Relaxed crystal structures

CdZn3SeS3 (Cm), relaxed in r2SCAN:
{"group": "Cm", "cell": {"a": 7.886, "b": 7.909, "c": 6.796, "beta": 125.15}, "sites": [["Zn", "4b", 0, 0.242, 0], ["Cd", "2a", 0.5014, 0, 0.4877], ["Zn", "2a", 0.985, 0, 0.4866], ["Se", "2a", 0.3629, 0, 0.7561], ["S", "2a", 0.8929, 0, 0.7577], ["S", "4b", 0.3644, 0.2649, 0.2315]]}

Ca4CdS5 (R-3m), relaxed in r2SCAN:
{"group": "R-3m", "cell": {"a": 4.004, "c": 48.626}, "sites": [["Cd", "3a", 0, 0, 0], ["Ca", "6c", 0, 0, 0.2006], ["Ca", "6c", 0, 0, 0.3981], ["S", "6c", 0, 0, 0.0988], ["S", "6c", 0, 0, 0.3023], ["S", "3b", 0, 0, 0.5]]}

Ca3PbCdS5 (Cm), relaxed in r2SCAN:
{"group": "Im", "cell": {"a": 9.06, "b": 5.738, "c": 8.989, "beta": 89.55}, "sites": [["Cd", "2a", 0, 0, 0], ["Pb", "2a", 0.2024, 0, 0.3967], ["Ca", "2a", 0.8012, 0, 0.5973], ["Ca", "2a", 0.5966, 0, 0.1989], ["Ca", "2a", 0.3988, 0, 0.7919], ["S", "2a", 0.5079, 0, 0.5004], ["S", "2a", 0.3008, 0, 0.09], ["S", "2a", 0.8948, 0, 0.2848], ["S", "2a", 0.0914, 0, 0.7151], ["S", "2a", 0.7002, 0, 0.8981]]}

MgCdZn2S4 (Pmm2), relaxed in r2SCAN:
{"group": "Pmm2", "cell": {"a": 3.927, "b": 7.85, "c": 5.627}, "sites": [["Cd", "1a", 0, 0, 0], ["Mg", "1b", 0, 0.5, 0.004], ["Zn", "2h", 0.5, 0.2541, 0.5025], ["S", "1c", 0.5, 0, 0.2826], ["S", "1d", 0.5, 0.5, 0.2611], ["S", "2g", 0, 0.2583, 0.7331]]}

Mg2CdZn2S5 (Pmm2), relaxed in r2SCAN:
{"group": "Pmm2", "cell": {"a": 3.943, "b": 19.857, "c": 5.585}, "sites": [["Cd", "1a", 0, 0, 0], ["Cd", "1d", 0.5, 0.5, 0.5036], ["Zn", "2h", 0.5, 0.1005, 0.5013], ["Zn", "2g", 0, 0.1951, 0.0011], ["Mg", "2h", 0.5, 0.2906, 0.506], ["Mg", "2g", 0, 0.3945, 0.0081], ["S", "1c", 0.5, 0, 0.2841], ["S", "2g", 0, 0.1039, 0.7351], ["S", "2h", 0.5, 0.1924, 0.2368], ["S", "2g", 0, 0.2924, 0.7627], ["S", "2h", 0.5, 0.3924, 0.2613], ["S", "1b", 0, 0.5, 0.7857]]}

Mg2CdZn2S5 (Pm), relaxed in r2SCAN:
{"group": "Pm", "cell": {"a": 5.596, "b": 3.942, "c": 19.824, "beta": 90.01}, "sites": [["Cd", "1a", 0, 0, 0], ["Zn", "1b", 0.4994, 0.5, 0.0989], ["Zn", "1a", -0.0006, 0, 0.1942], ["Mg", "1b", 0.5041, 0.5, 0.2897], ["Mg", "1a", 0.0067, 0, 0.3933], ["Cd", "1b", 0.5006, 0.5, 0.5001], ["Mg", "1a", 0.0031, 0, 0.604], ["Zn", "1b", 0.5035, 0.5, 0.7039], ["Mg", "1a", 0.0038, 0, 0.7996], ["Zn", "1b", 0.5043, 0.5, 0.8979], ["S", "1b", 0.283, 0.5, -0.0019], ["S", "1a", 0.7328, 0, 0.1032], ["S", "1b", 0.2351, 0.5, 0.1912], ["S", "1a", 0.7605, 0, 0.2914], ["S", "1b", 0.2598, 0.5, 0.3918], ["S", "1a", 0.7826, 0, 0.4984], ["S", "1b", 0.2576, 0.5, 0.6081], ["S", "1a", 0.7368, 0, 0.7017], ["S", "1b", 0.2619, 0.5, 0.8011], ["S", "1a", 0.7352, 0, 0.8965]]}

Mg2CdZn2S5 (C2), relaxed in r2SCAN:
{"group": "I2", "cell": {"a": 8.88, "b": 5.598, "c": 8.797, "beta": 89.25}, "sites": [["Cd", "2a", 0, 0, 0], ["Zn", "4c", 0.1972, 0.0016, 0.3981], ["Mg", "4c", 0.5964, 0.0014, 0.1969], ["S", "4c", 0.1129, 0.2587, 0.2067], ["S", "4c", 0.7095, 0.2313, 0.4015], ["S", "2b", 0.5, 0.2685, 0]]}

Mg2CdZn2S5 (P21), relaxed in r2SCAN:
{"group": "P2_1", "cell": {"a": 6.894, "b": 6.431, "c": 10.463, "beta": 109.32}, "sites": [["Cd", "2a", 0.7336, 0, 0.803], ["Zn", "2a", 0.3357, 0.0007, -0.0047], ["Mg", "2a", 0.9304, -0.0011, 0.2041], ["Mg", "2a", 0.5368, -0.0008, 0.3976], ["Zn", "2a", 0.1315, 0.0009, 0.5987], ["S", "2a", 0.736, 0.3963, 0.8103], ["S", "2a", 0.3442, 0.3647, 0.9915], ["S", "2a", 0.9162, 0.3809, 0.2019], ["S", "2a", 0.5518, 0.3793, 0.4073], ["S", "2a", 0.125, 0.366, 0.5913]]}
